Relaxed surfaces of Ba2Au12Ge7 (P-3)

Miller indices refer to the conventional cell with roughly a = 10.3 Å, c = 4.8 Å. A slab's termination, or an adsorbate's site, needn't be the most stable one. Unless it was free, the lattice is the bulk crystal's, which may come from another functional.

A (0001) slab (48 Au, 8 Ba and 28 Ge atoms), relaxed in r2SCAN:
84
Lattice="10.1777 0 0 0 17.6283 0 0 0 25.4181" pbc="T T F"
Ge 10.161 17.621 8.318
Ge 2.76 6.089 8.907
Ge 8.671 8.155 8.94
Ge 3.889 12.214 8.867
Ge 7.709 14.913 8.937
Ge 3.537 16.841 8.921
Ge 9.065 3.478 8.965
Ba 5.066 3.043 9.064
Au 7.815 5.681 9.085
Au 0.999 8.046 9.107
Ba 0.029 11.649 9.112
Au 6.431 12.73 9.105
Au 1.493 3.915 9.192
Au 2.629 14.374 9.205
Au 6.073 16.938 9.21
Au 1.931 1.1 9.484
Au 8.241 1.137 9.495
Au 5.149 6.446 9.521
Au 3.017 9.982 9.534
Au 7.16 10.033 9.539
Au 10.133 15.38 9.497
Au 0.067 2.322 11.232
Au 7.114 7.623 11.203
Au 3.06 7.692 11.163
Au 5.133 11.127 11.195
Au 1.946 16.398 11.22
Au 4.277 0.523 11.275
Au 8.421 13.619 11.322
Au 8.144 16.534 11.274
Au 7.586 3.517 11.351
Au 3.312 4.839 11.443
Ba 0.001 5.877 11.393
Au 2.52 12.348 11.437
Ba 5.086 14.684 11.397
Au 9.497 9.231 11.518
Ge 6.747 0.998 11.795
Ge 2.542 2.428 11.866
Ge 5.951 5.433 11.894
Ge 1.789 9.788 11.935
Ge 7.612 11.239 11.877
Ge 0.798 14.202 11.855
Ge 5.096 8.772 12.609
Ge 10.171 0.042 12.809
Ge 9.315 3.381 13.524
Ge 7.655 15.204 13.542
Ge 3.3 16.654 13.483
Ge 2.547 6.386 13.552
Ge 8.519 7.816 13.623
Ge 4.291 12.241 13.564
Au 5.77 17.212 13.901
Ba 5.088 2.937 14.026
Au 1.776 3.975 13.976
Ba 0.003 11.759 14.021
Au 2.569 14.095 13.981
Au 7.68 5.297 14.067
Au 0.812 8.291 14.143
Au 7.122 9.908 14.144
Au 6.846 12.823 14.096
Au 8.153 1.191 14.215
Au 5.022 6.492 14.187
Au 3.143 10.044 14.198
Au 10.133 15.316 14.223
Au 2.029 1.122 14.255
Au 10.118 2.368 15.897
Au 3.157 7.715 15.934
Au 7.025 7.677 15.923
Au 5.133 11.062 15.921
Au 8.107 16.41 15.879
Au 2.071 16.46 15.884
Au 3.596 4.899 16.226
Au 9.194 9.505 16.208
Au 2.46 12.069 16.213
Au 4.09 0.768 16.311
Au 7.452 3.133 16.333
Au 8.835 13.713 16.313
Ba 5.06 14.793 16.306
Ba 0.023 5.772 16.354
Ge 6.595 0.659 16.478
Ge 2.329 2.726 16.511
Ge 6.202 5.336 16.454
Ge 1.552 9.601 16.497
Ge 7.558 11.529 16.481
Ge 1.2 14.228 16.551
Ge 5.105 8.821 17.1

A (0001) slab with H added as an adsorbate (48 Au, 8 Ba, 28 Ge and 1 H atoms), relaxed in r2SCAN with the first 43 atoms held:
85
Lattice="10.1777 0 0 0 17.6283 0 0 0 25.4181" pbc="T T F"
Ge 10.161 17.621 7.068
Ge 3.889 12.214 7.617
Ge 9.065 3.478 7.715
Ge 2.76 6.089 7.657
Ge 8.671 8.155 7.69
Ge 7.709 14.913 7.687
Ge 3.537 16.841 7.671
Ba 5.066 3.043 7.814
Au 7.815 5.681 7.835
Au 1.493 3.915 7.942
Au 0.999 8.046 7.857
Ba 0.029 11.649 7.862
Au 6.431 12.73 7.855
Au 2.629 14.374 7.955
Au 6.073 16.938 7.96
Au 1.931 1.1 8.234
Au 8.241 1.137 8.245
Au 10.133 15.38 8.247
Au 5.149 6.446 8.271
Au 3.017 9.982 8.284
Au 7.16 10.033 8.289
Au 3.06 7.692 9.913
Au 5.133 11.127 9.945
Au 4.277 0.523 10.025
Au 0.067 2.322 9.982
Au 7.114 7.623 9.953
Au 1.946 16.398 9.97
Au 8.144 16.534 10.024
Au 7.586 3.517 10.101
Ba 0.001 5.877 10.143
Au 8.421 13.619 10.072
Ba 5.086 14.684 10.147
Au 3.312 4.839 10.193
Au 2.52 12.348 10.187
Au 9.497 9.231 10.268
Ge 6.747 0.998 10.545
Ge 2.542 2.428 10.616
Ge 5.951 5.433 10.644
Ge 7.612 11.239 10.627
Ge 0.798 14.202 10.605
Ge 1.789 9.788 10.685
Ge 5.096 8.772 11.359
Ge 10.171 0.042 11.559
Ge 3.296 16.646 12.233
Ge 9.307 3.383 12.278
Ge 2.524 6.417 12.315
Ge 4.32 12.231 12.326
Ge 7.656 15.192 12.289
Ge 8.501 7.791 12.384
Au 5.769 17.197 12.649
Au 1.775 3.988 12.725
Au 2.575 14.069 12.748
Ba 5.087 2.924 12.776
Ba 10.176 11.767 12.778
Au 7.664 5.291 12.855
Au 4.998 6.445 12.918
Au 0.784 8.306 12.935
Au 7.176 9.925 12.886
Au 3.083 10.087 12.945
Au 6.849 12.82 12.896
Au 2.041 1.13 12.996
Au 8.152 1.187 12.968
Au 10.134 15.312 12.978
Au 10.114 2.366 14.641
Au 8.103 16.41 14.623
Au 2.073 16.466 14.623
Au 3.145 7.721 14.682
Au 7.004 7.685 14.671
Au 5.121 11.036 14.68
Au 3.593 4.894 14.979
Au 9.187 9.525 14.99
Au 2.43 12.056 14.991
Au 4.1 0.759 15.058
Au 7.446 3.147 15.072
Ba 0.011 5.789 15.12
Au 8.832 13.71 15.072
Ba 5.056 14.779 15.065
Ge 6.606 0.666 15.239
Ge 2.322 2.722 15.246
Ge 6.178 5.344 15.222
Ge 1.547 9.596 15.29
Ge 7.542 11.525 15.257
Ge 1.2 14.239 15.296
Ge 5.088 8.805 15.868
H 5.072 8.786 17.426

A (0001) slab with H added as an adsorbate (48 Au, 8 Ba, 28 Ge and 1 H atoms), relaxed in r2SCAN with the first 43 atoms held:
85
Lattice="10.1777 0 0 0 17.6283 0 0 0 25.4181" pbc="T T F"
Ge 10.161 17.621 7.068
Ge 3.889 12.214 7.617
Ge 9.065 3.478 7.715
Ge 2.76 6.089 7.657
Ge 8.671 8.155 7.69
Ge 7.709 14.913 7.687
Ge 3.537 16.841 7.671
Ba 5.066 3.043 7.814
Au 7.815 5.681 7.835
Au 1.493 3.915 7.942
Au 0.999 8.046 7.857
Ba 0.029 11.649 7.862
Au 6.431 12.73 7.855
Au 2.629 14.374 7.955
Au 6.073 16.938 7.96
Au 1.931 1.1 8.234
Au 8.241 1.137 8.245
Au 10.133 15.38 8.247
Au 5.149 6.446 8.271
Au 3.017 9.982 8.284
Au 7.16 10.033 8.289
Au 3.06 7.692 9.913
Au 5.133 11.127 9.945
Au 4.277 0.523 10.025
Au 0.067 2.322 9.982
Au 7.114 7.623 9.953
Au 1.946 16.398 9.97
Au 8.144 16.534 10.024
Au 7.586 3.517 10.101
Ba 0.001 5.877 10.143
Au 8.421 13.619 10.072
Ba 5.086 14.684 10.147
Au 3.312 4.839 10.193
Au 2.52 12.348 10.187
Au 9.497 9.231 10.268
Ge 6.747 0.998 10.545
Ge 2.542 2.428 10.616
Ge 5.951 5.433 10.644
Ge 7.612 11.239 10.627
Ge 0.798 14.202 10.605
Ge 1.789 9.788 10.685
Ge 5.096 8.772 11.359
Ge 10.171 0.042 11.559
Ge 3.296 16.683 12.226
Ge 9.319 3.39 12.277
Ge 2.549 6.404 12.298
Ge 4.238 12.279 12.329
Ge 7.662 15.186 12.294
Ge 8.506 7.821 12.367
Au 1.778 3.992 12.709
Au 5.768 17.224 12.654
Ba 5.087 2.936 12.788
Au 7.674 5.307 12.807
Ba 10.155 11.754 12.753
Au 6.813 12.805 12.818
Au 2.55 14.162 12.76
Au 5.024 6.513 12.927
Au 0.792 8.297 12.899
Au 7.098 9.905 12.902
Au 3.125 10.05 12.925
Au 2.038 1.126 12.993
Au 8.163 1.208 12.968
Au 10.126 15.399 13.035
Au 8.065 16.448 14.637
Au 10.14 2.372 14.654
Au 3.151 7.739 14.683
Au 7.021 7.683 14.687
Au 5.092 11.053 14.667
Au 1.982 16.384 14.722
Au 2.436 12.075 14.932
Au 3.587 4.93 14.958
Au 9.181 9.496 14.979
Au 8.686 13.71 15.006
Au 4.129 0.627 15.109
Au 7.482 3.181 15.077
Ba 0.016 5.782 15.106
Ba 5.068 14.783 15.062
Ge 6.598 0.727 15.239
Ge 2.371 2.727 15.191
Ge 6.186 5.348 15.199
Ge 1.536 9.614 15.243
Ge 7.516 11.487 15.245
Ge 1.045 14.141 15.289
Ge 5.098 8.823 15.863
H 2.92 17.135 15.964

A (0001) slab with CO added as an adsorbate (48 Au, 8 Ba, 1 C, 28 Ge and 1 O atoms), relaxed in r2SCAN with the first 43 atoms held:
86
Lattice="10.1777 0 0 0 17.6283 0 0 0 25.4181" pbc="T T F"
Ge 10.161 17.621 7.068
Ge 3.889 12.214 7.617
Ge 9.065 3.478 7.715
Ge 2.76 6.089 7.657
Ge 8.671 8.155 7.69
Ge 7.709 14.913 7.687
Ge 3.537 16.841 7.671
Ba 5.066 3.043 7.814
Au 7.815 5.681 7.835
Au 1.493 3.915 7.942
Au 0.999 8.046 7.857
Ba 0.029 11.649 7.862
Au 6.431 12.73 7.855
Au 2.629 14.374 7.955
Au 6.073 16.938 7.96
Au 1.931 1.1 8.234
Au 8.241 1.137 8.245
Au 10.133 15.38 8.247
Au 5.149 6.446 8.271
Au 3.017 9.982 8.284
Au 7.16 10.033 8.289
Au 3.06 7.692 9.913
Au 5.133 11.127 9.945
Au 4.277 0.523 10.025
Au 0.067 2.322 9.982
Au 7.114 7.623 9.953
Au 1.946 16.398 9.97
Au 8.144 16.534 10.024
Au 7.586 3.517 10.101
Ba 0.001 5.877 10.143
Au 8.421 13.619 10.072
Ba 5.086 14.684 10.147
Au 3.312 4.839 10.193
Au 2.52 12.348 10.187
Au 9.497 9.231 10.268
Ge 6.747 0.998 10.545
Ge 2.542 2.428 10.616
Ge 5.951 5.433 10.644
Ge 7.612 11.239 10.627
Ge 0.798 14.202 10.605
Ge 1.789 9.788 10.685
Ge 5.096 8.772 11.359
Ge 10.171 0.042 11.559
Ge 3.294 16.655 12.231
Ge 9.312 3.379 12.273
Ge 2.545 6.392 12.297
Ge 4.293 12.239 12.316
Ge 7.643 15.204 12.294
Ge 8.513 7.813 12.365
Au 5.766 17.21 12.644
Au 1.774 3.977 12.718
Au 2.561 14.086 12.726
Ba 5.087 2.937 12.775
Au 7.674 5.293 12.818
Ba 0.001 11.752 12.769
Au 6.851 12.82 12.849
Au 5.015 6.494 12.935
Au 0.801 8.292 12.897
Au 7.121 9.906 12.896
Au 3.141 10.039 12.944
Au 2.027 1.125 13.001
Au 8.151 1.19 12.965
Au 10.125 15.319 12.967
Au 10.113 2.367 14.649
Au 8.107 16.41 14.626
Au 2.058 16.463 14.62
Au 3.144 7.711 14.688
Au 7.02 7.678 14.671
Au 5.129 11.052 14.669
Au 3.585 4.899 14.97
Au 9.191 9.501 14.964
Au 2.459 12.064 14.958
Au 4.095 0.76 15.058
Au 7.447 3.14 15.079
Ba 0.014 5.769 15.106
Au 8.837 13.709 15.055
Ba 5.048 14.804 15.094
Ge 6.605 0.665 15.23
Ge 6.19 5.339 15.198
Ge 7.554 11.527 15.226
Ge 2.326 2.719 15.252
Ge 1.551 9.602 15.253
Ge 1.2 14.227 15.289
Ge 5.097 8.815 15.852
C 4.051 16.273 17.593
O 3.616 16.856 18.454

A (0001) slab with CO added as an adsorbate (48 Au, 8 Ba, 1 C, 28 Ge and 1 O atoms), relaxed in r2SCAN with the first 43 atoms held:
86
Lattice="10.1777 0 0 0 17.6283 0 0 0 25.4181" pbc="T T F"
Ge 10.161 17.621 7.068
Ge 3.889 12.214 7.617
Ge 9.065 3.478 7.715
Ge 2.76 6.089 7.657
Ge 8.671 8.155 7.69
Ge 7.709 14.913 7.687
Ge 3.537 16.841 7.671
Ba 5.066 3.043 7.814
Au 7.815 5.681 7.835
Au 1.493 3.915 7.942
Au 0.999 8.046 7.857
Ba 0.029 11.649 7.862
Au 6.431 12.73 7.855
Au 2.629 14.374 7.955
Au 6.073 16.938 7.96
Au 1.931 1.1 8.234
Au 8.241 1.137 8.245
Au 10.133 15.38 8.247
Au 5.149 6.446 8.271
Au 3.017 9.982 8.284
Au 7.16 10.033 8.289
Au 3.06 7.692 9.913
Au 5.133 11.127 9.945
Au 4.277 0.523 10.025
Au 0.067 2.322 9.982
Au 7.114 7.623 9.953
Au 1.946 16.398 9.97
Au 8.144 16.534 10.024
Au 7.586 3.517 10.101
Ba 0.001 5.877 10.143
Au 8.421 13.619 10.072
Ba 5.086 14.684 10.147
Au 3.312 4.839 10.193
Au 2.52 12.348 10.187
Au 9.497 9.231 10.268
Ge 6.747 0.998 10.545
Ge 2.542 2.428 10.616
Ge 5.951 5.433 10.644
Ge 7.612 11.239 10.627
Ge 0.798 14.202 10.605
Ge 1.789 9.788 10.685
Ge 5.096 8.772 11.359
Ge 10.171 0.042 11.559
Ge 3.29 16.68 12.244
Ge 9.317 3.4 12.276
Ge 2.551 6.402 12.297
Ge 4.234 12.283 12.331
Ge 7.626 15.211 12.29
Ge 8.512 7.824 12.369
Au 1.779 3.976 12.689
Ba 10.162 11.742 12.749
Au 5.736 17.234 12.719
Ba 5.081 2.949 12.773
Au 7.673 5.311 12.809
Au 6.809 12.81 12.795
Au 2.553 14.175 12.776
Au 8.157 1.215 12.945
Au 5.024 6.521 12.928
Au 0.798 8.295 12.903
Au 7.108 9.914 12.901
Au 3.14 10.038 12.916
Au 2.018 1.09 13.025
Au 10.11 15.349 12.98
Au 8.084 16.442 14.615
Au 10.132 2.36 14.654
Au 3.154 7.748 14.685
Au 7.028 7.691 14.683
Au 5.103 11.045 14.662
Au 1.916 16.358 14.81
Au 2.459 12.049 14.927
Au 3.599 4.951 14.961
Au 9.188 9.498 14.989
Au 8.671 13.699 14.977
Au 7.481 3.196 15.059
Ba 0.03 5.776 15.099
Ba 5.094 14.737 15.055
Au 4.162 0.7 15.156
Ge 6.646 0.735 15.248
Ge 2.365 2.77 15.159
Ge 6.186 5.364 15.203
Ge 1.538 9.612 15.258
Ge 7.52 11.479 15.253
Ge 1.031 14.088 15.261
Ge 5.107 8.819 15.871
C 2.832 17.324 16.478
O 2.598 17.324 17.615

A (3-2-11) slab (48 Au, 8 Ba and 28 Ge atoms), relaxed in r2SCAN with the first 42 atoms held:
84
Lattice="11.2567 0 0 -0.492 13.9947 0 0 0 25.7016" pbc="T T F"
Ge 9.156 7.53 10.639
Au 2.422 1.098 10.995
Au 0.577 11.559 10.999
Au 5.425 12.605 11.028
Ge 3.931 3.494 11.091
Ge 7.782 1.079 11.18
Ba 7.201 4.436 11.296
Au 4.116 6.212 11.449
Au 0.335 8.521 11.439
Au 9.316 10.304 11.359
Ge 0 0 11.482
Au 10.43 5.474 11.524
Au 6.648 7.782 11.514
Au 1.448 3.691 11.605
Ba 3.563 9.558 11.667
Ge 2.983 12.916 11.783
Au 5.339 1.39 11.935
Ge 6.833 10.501 11.872
Au 10.188 2.435 11.964
Au 8.343 12.897 11.968
Ge 1.608 6.465 12.325
Ge -0.046 10.907 13.377
Au 3.123 0.942 13.738
Au 4.476 4.475 13.733
Au 7.972 1.988 13.767
Ge 5.986 6.871 13.829
Ge 9.837 4.456 13.919
Ba 9.256 7.814 14.035
Au 0.114 13.681 14.097
Ge 2.055 3.377 14.22
Au 6.171 9.59 14.188
Au 2.389 11.898 14.177
Au 3.503 7.068 14.343
Au 1.228 8.851 14.263
Au 8.703 11.16 14.252
Ba 5.618 12.936 14.405
Ge 5.529 2.299 14.521
Ge 8.888 13.878 14.611
Au 10.89 2.279 14.707
Au 7.394 4.767 14.673
Au 0.986 5.813 14.703
Ge 3.663 9.843 15.063
Ge 7.068 4.224 7.675
Au 10.718 11.674 8.408
Ba 5.001 0.987 8.457
Au 3.435 8.924 8.482
Au 9.899 8.788 8.578
Ge 5.282 11.578 8.627
Au 4.677 4.371 8.695
Au 7.544 6.71 8.658
Au 10.442 0.327 8.795
Au 8.121 2.119 8.757
Au 2.194 3.02 8.818
Ba 1.345 6.183 8.84
Au 2.701 11.718 8.833
Ge 1.192 13.814 8.765
Au 9.422 4.713 8.877
Au 6.271 9.286 8.932
Ge 8.306 10.857 8.936
Ge 1.025 9.622 9.016
Au 7.433 13.254 8.986
Ge 4.968 6.969 9.167
Ge 10.943 2.79 9.396
Ge 2.368 0.587 16.306
Ge 7.851 10.403 16.535
Au 5.386 4.118 16.716
Ge 0.538 7.751 16.685
Ge 4.514 6.515 16.766
Au 6.548 8.086 16.77
Au 3.398 12.659 16.825
Au 11.117 0.357 16.884
Au 5.19 1.258 16.944
Au 2.869 3.051 16.906
Ge 0.371 3.558 16.937
Au 10.118 5.654 16.868
Ba 0.218 11.189 16.862
Au 5.275 10.663 17.044
Au 8.143 13.001 17.007
Ge 7.537 5.794 17.074
Au 2.92 8.585 17.124
Ba 8.311 2.39 17.245
Au 9.384 8.448 17.22
Au 2.102 5.698 17.293
Ge 5.751 13.148 18.027

A (3-2-11) slab (48 Au, 8 Ba and 28 Ge atoms), relaxed in r2SCAN with the first 42 atoms held:
84
Lattice="11.2567 0 0 -0.492 13.9947 0 0 0 25.7016" pbc="T T F"
Ge 7.068 4.224 6.425
Ba 5.001 0.987 7.207
Au 3.435 8.924 7.232
Au 10.718 11.674 7.158
Au 9.899 8.788 7.328
Au 4.677 4.371 7.445
Au 7.544 6.71 7.408
Ge 5.282 11.578 7.377
Au 10.442 0.327 7.545
Au 8.121 2.119 7.507
Ge 1.192 13.814 7.515
Au 2.194 3.02 7.568
Au 9.422 4.713 7.627
Ba 1.345 6.183 7.59
Au 2.701 11.718 7.583
Au 6.271 9.286 7.682
Ge 8.306 10.857 7.686
Au 7.433 13.254 7.736
Ge 1.025 9.622 7.766
Ge 4.968 6.969 7.917
Ge 10.943 2.79 8.146
Ge 9.156 7.53 9.389
Au 2.422 1.098 9.745
Au 0.577 11.559 9.749
Ge 3.931 3.494 9.841
Au 5.425 12.605 9.778
Ge 7.782 1.079 9.93
Ba 7.201 4.436 10.046
Au 9.316 10.304 10.109
Ge 0 0 10.232
Au 4.116 6.212 10.199
Au 0.335 8.521 10.189
Au 10.43 5.474 10.274
Au 6.648 7.782 10.264
Au 1.448 3.691 10.355
Ba 3.563 9.558 10.417
Ge 2.983 12.916 10.533
Ge 6.833 10.501 10.622
Au 5.339 1.39 10.685
Au 10.188 2.435 10.714
Au 8.343 12.897 10.718
Ge 1.608 6.465 11.075
Ge 0.103 10.857 12.149
Au 4.652 4.448 12.46
Ge 9.64 4.472 12.635
Ge 5.895 7.032 12.595
Au 3.298 0.982 12.682
Au 8.179 2.146 12.706
Ba 9.134 7.891 12.738
Ge 2.244 3.452 12.832
Au 0.259 13.927 12.753
Au 2.376 11.995 12.943
Au 3.402 6.887 12.994
Au 1.042 8.63 13.001
Au 8.889 11.246 12.971
Au 6.12 9.759 13.054
Ba 5.805 13.082 13.104
Ge 5.71 2.363 13.3
Au 0.747 5.668 13.397
Ge 9.06 13.983 13.413
Au 11.08 2.526 13.481
Au 7.311 5.025 13.563
Ge 3.884 10.436 14.344
Ge 2.393 0.585 15.175
Ge 8.162 10.454 15.238
Au 9.7 5.6 15.297
Ge 4.602 6.749 15.405
Ge 0.409 7.466 15.443
Au 2.71 8.534 15.369
Au 5.276 4.292 15.507
Au 6.633 8.293 15.531
Au 11.154 0.313 15.569
Ba 0.37 11.144 15.603
Au 3.571 12.756 15.619
Au 5.174 1.438 15.679
Au 2.824 3.033 15.688
Ge 0.373 3.844 15.7
Au 8.185 13.091 15.835
Au 2.264 5.706 15.917
Au 5.866 11.202 15.895
Au 9.431 8.414 15.999
Ba 8.316 2.505 16.064
Ge 7.295 5.93 16.176
Ge 5.84 13.563 16.915

A (3-2-11) slab with H added as an adsorbate (48 Au, 8 Ba, 28 Ge and 1 H atoms), relaxed in r2SCAN with the first 42 atoms held:
85
Lattice="11.2567 0 0 -0.492 13.9947 0 0 0 25.7016" pbc="T T F"
Ge 7.068 4.224 6.425
Ba 5.001 0.987 7.207
Au 3.435 8.924 7.232
Au 10.718 11.674 7.158
Au 9.899 8.788 7.328
Au 4.677 4.371 7.445
Au 7.544 6.71 7.408
Ge 5.282 11.578 7.377
Au 10.442 0.327 7.545
Au 8.121 2.119 7.507
Ge 1.192 13.814 7.515
Au 2.194 3.02 7.568
Au 9.422 4.713 7.627
Ba 1.345 6.183 7.59
Au 2.701 11.718 7.583
Au 6.271 9.286 7.682
Ge 8.306 10.857 7.686
Au 7.433 13.254 7.736
Ge 1.025 9.622 7.766
Ge 4.968 6.969 7.917
Ge 10.943 2.79 8.146
Ge 9.156 7.53 9.389
Au 2.422 1.098 9.745
Au 0.577 11.559 9.749
Ge 3.931 3.494 9.841
Au 5.425 12.605 9.778
Ge 7.782 1.079 9.93
Ba 7.201 4.436 10.046
Au 9.316 10.304 10.109
Ge 0 0 10.232
Au 4.116 6.212 10.199
Au 0.335 8.521 10.189
Au 10.43 5.474 10.274
Au 6.648 7.782 10.264
Au 1.448 3.691 10.355
Ba 3.563 9.558 10.417
Ge 2.983 12.916 10.533
Ge 6.833 10.501 10.622
Au 5.339 1.39 10.685
Au 10.188 2.435 10.714
Au 8.343 12.897 10.718
Ge 1.608 6.465 11.075
Ge 0.073 10.904 12.154
Ge 9.773 4.454 12.64
Ge 5.905 7.046 12.609
Au 3.284 0.996 12.714
Au 8.151 2.184 12.683
Au 4.622 4.594 12.672
Au 0.264 13.866 12.746
Ge 2.291 3.504 12.802
Ba 9.211 7.839 12.813
Au 3.4 7.084 12.93
Au 2.401 11.973 12.943
Au 6.198 9.754 13.032
Au 8.876 11.243 12.986
Au 1.118 8.782 13.095
Ba 5.819 13.109 13.1
Ge 5.661 2.414 13.281
Ge 9.545 0.032 13.353
Au 7.362 4.954 13.424
Au 11.131 2.472 13.518
Au 0.835 5.76 13.466
Ge 3.953 10.448 14.327
Ge 2.469 0.629 15.215
Ge 8.151 10.394 15.23
Ge 0.653 7.579 15.447
Au 3.181 8.419 15.463
Au 11.238 0.295 15.55
Ge 0.515 3.998 15.582
Au 6.487 8.341 15.552
Ba 0.452 11.14 15.622
Au 3.645 12.797 15.611
Au 5.262 1.494 15.695
Au 8.239 13.109 15.741
Au 2.917 3.049 15.782
Au 5.385 4.327 15.826
Ge 7.404 5.995 15.766
Au 9.913 5.72 15.854
Au 2.52 5.756 15.881
Au 5.896 11.209 15.944
Ba 8.435 2.555 16.027
Au 9.59 8.52 16.04
Ge 4.803 6.675 16.62
Ge 5.941 13.598 16.88
H 4.922 6.774 18.16

A (3-2-11) slab with H added as an adsorbate (48 Au, 8 Ba, 28 Ge and 1 H atoms), relaxed in r2SCAN with the first 42 atoms held:
85
Lattice="11.2567 0 0 -0.492 13.9947 0 0 0 25.7016" pbc="T T F"
Ge 7.068 4.224 6.425
Ba 5.001 0.987 7.207
Au 3.435 8.924 7.232
Au 10.718 11.674 7.158
Au 9.899 8.788 7.328
Au 4.677 4.371 7.445
Au 7.544 6.71 7.408
Ge 5.282 11.578 7.377
Au 10.442 0.327 7.545
Au 8.121 2.119 7.507
Ge 1.192 13.814 7.515
Au 2.194 3.02 7.568
Au 9.422 4.713 7.627
Ba 1.345 6.183 7.59
Au 2.701 11.718 7.583
Au 6.271 9.286 7.682
Ge 8.306 10.857 7.686
Au 7.433 13.254 7.736
Ge 1.025 9.622 7.766
Ge 4.968 6.969 7.917
Ge 10.943 2.79 8.146
Ge 9.156 7.53 9.389
Au 2.422 1.098 9.745
Au 0.577 11.559 9.749
Ge 3.931 3.494 9.841
Au 5.425 12.605 9.778
Ge 7.782 1.079 9.93
Ba 7.201 4.436 10.046
Au 9.316 10.304 10.109
Ge 0 0 10.232
Au 4.116 6.212 10.199
Au 0.335 8.521 10.189
Au 10.43 5.474 10.274
Au 6.648 7.782 10.264
Au 1.448 3.691 10.355
Ba 3.563 9.558 10.417
Ge 2.983 12.916 10.533
Ge 6.833 10.501 10.622
Au 5.339 1.39 10.685
Au 10.188 2.435 10.714
Au 8.343 12.897 10.718
Ge 1.608 6.465 11.075
Ge 0.042 10.941 12.161
Au 3.191 0.963 12.596
Au 4.629 4.49 12.552
Ge 9.745 4.451 12.641
Ge 5.863 6.999 12.602
Au 8.19 2.195 12.684
Ge 2.257 3.443 12.81
Ba 9.152 7.844 12.77
Au 0.154 13.843 12.849
Au 3.357 6.914 13.036
Au 1.071 8.746 12.982
Au 6.104 9.745 13.012
Au 8.799 11.16 12.997
Au 2.352 11.987 12.965
Ba 5.777 13.087 13.083
Ge 5.708 2.364 13.216
Ge 8.943 13.968 13.261
Au 7.355 4.954 13.445
Au 0.733 5.706 13.416
Au 11.088 2.46 13.541
Ge 3.908 10.44 14.332
Ge 2.595 0.719 15.111
Ge 8.245 10.444 15.344
Ge 0.433 7.567 15.377
Au 2.73 8.585 15.413
Ge 4.604 6.776 15.47
Au 6.637 8.344 15.538
Ba 0.361 11.195 15.617
Au 3.651 12.775 15.562
Au 0.196 0.409 15.705
Au 5.224 1.529 15.655
Ge 0.487 3.7 15.743
Au 5.439 4.364 15.669
Au 8.197 13.104 15.743
Au 2.969 3.185 15.764
Ge 7.514 5.984 15.819
Au 10.027 5.53 15.916
Au 2.226 5.794 15.939
Au 5.897 11.143 15.898
Ba 8.398 2.466 16.034
Au 9.428 8.331 16.025
H 9.607 13.887 16.677
Ge 5.878 13.587 16.793

A (3-2-11) slab with H added as an adsorbate (48 Au, 8 Ba, 28 Ge and 1 H atoms), relaxed in r2SCAN with the first 42 atoms held:
85
Lattice="11.2567 0 0 -0.492 13.9947 0 0 0 25.7016" pbc="T T F"
Ge 7.068 4.224 6.425
Ba 5.001 0.987 7.207
Au 3.435 8.924 7.232
Au 10.718 11.674 7.158
Au 9.899 8.788 7.328
Au 4.677 4.371 7.445
Au 7.544 6.71 7.408
Ge 5.282 11.578 7.377
Au 10.442 0.327 7.545
Au 8.121 2.119 7.507
Ge 1.192 13.814 7.515
Au 2.194 3.02 7.568
Au 9.422 4.713 7.627
Ba 1.345 6.183 7.59
Au 2.701 11.718 7.583
Au 6.271 9.286 7.682
Ge 8.306 10.857 7.686
Au 7.433 13.254 7.736
Ge 1.025 9.622 7.766
Ge 4.968 6.969 7.917
Ge 10.943 2.79 8.146
Ge 9.156 7.53 9.389
Au 2.422 1.098 9.745
Au 0.577 11.559 9.749
Ge 3.931 3.494 9.841
Au 5.425 12.605 9.778
Ge 7.782 1.079 9.93
Ba 7.201 4.436 10.046
Au 9.316 10.304 10.109
Ge 0 0 10.232
Au 4.116 6.212 10.199
Au 0.335 8.521 10.189
Au 10.43 5.474 10.274
Au 6.648 7.782 10.264
Au 1.448 3.691 10.355
Ba 3.563 9.558 10.417
Ge 2.983 12.916 10.533
Ge 6.833 10.501 10.622
Au 5.339 1.39 10.685
Au 10.188 2.435 10.714
Au 8.343 12.897 10.718
Ge 1.608 6.465 11.075
Ge 0.027 10.923 12.151
Au 4.604 4.483 12.523
Au 3.225 0.98 12.58
Ge 5.87 7.008 12.591
Au 8.139 2.195 12.695
Ge 9.708 4.454 12.65
Ge 2.201 3.458 12.832
Ba 9.125 7.886 12.757
Au 0.19 13.868 12.849
Au 2.34 11.976 12.944
Au 3.369 6.924 13.021
Au 1.036 8.725 12.997
Au 6.072 9.752 13.019
Au 8.812 11.232 12.993
Ba 5.778 13.085 13.093
Ge 5.651 2.358 13.234
Au 0.746 5.734 13.409
Ge 9.469 0.045 13.468
Au 7.335 4.995 13.52
Au 11.027 2.453 13.559
Ge 3.859 10.446 14.338
Ge 2.48 0.683 15.059
Ge 8.142 10.481 15.295
Au 9.792 5.617 15.448
Ge 4.55 6.783 15.435
Ge 0.38 7.553 15.437
Au 2.676 8.583 15.402
Au 6.581 8.35 15.532
Au 11.175 0.407 15.619
Au 5.296 4.341 15.577
Ba 0.319 11.235 15.615
Au 3.562 12.78 15.587
Au 5.137 1.499 15.656
Au 2.832 3.124 15.732
Ge 0.368 3.816 15.731
Au 8.091 13.136 15.766
Au 2.198 5.773 15.948
Au 5.821 11.185 15.919
Ge 7.323 5.985 16.011
Au 9.396 8.436 16.015
Ba 8.287 2.53 16.069
Ge 5.785 13.605 16.868
H 0.177 0.031 17.172
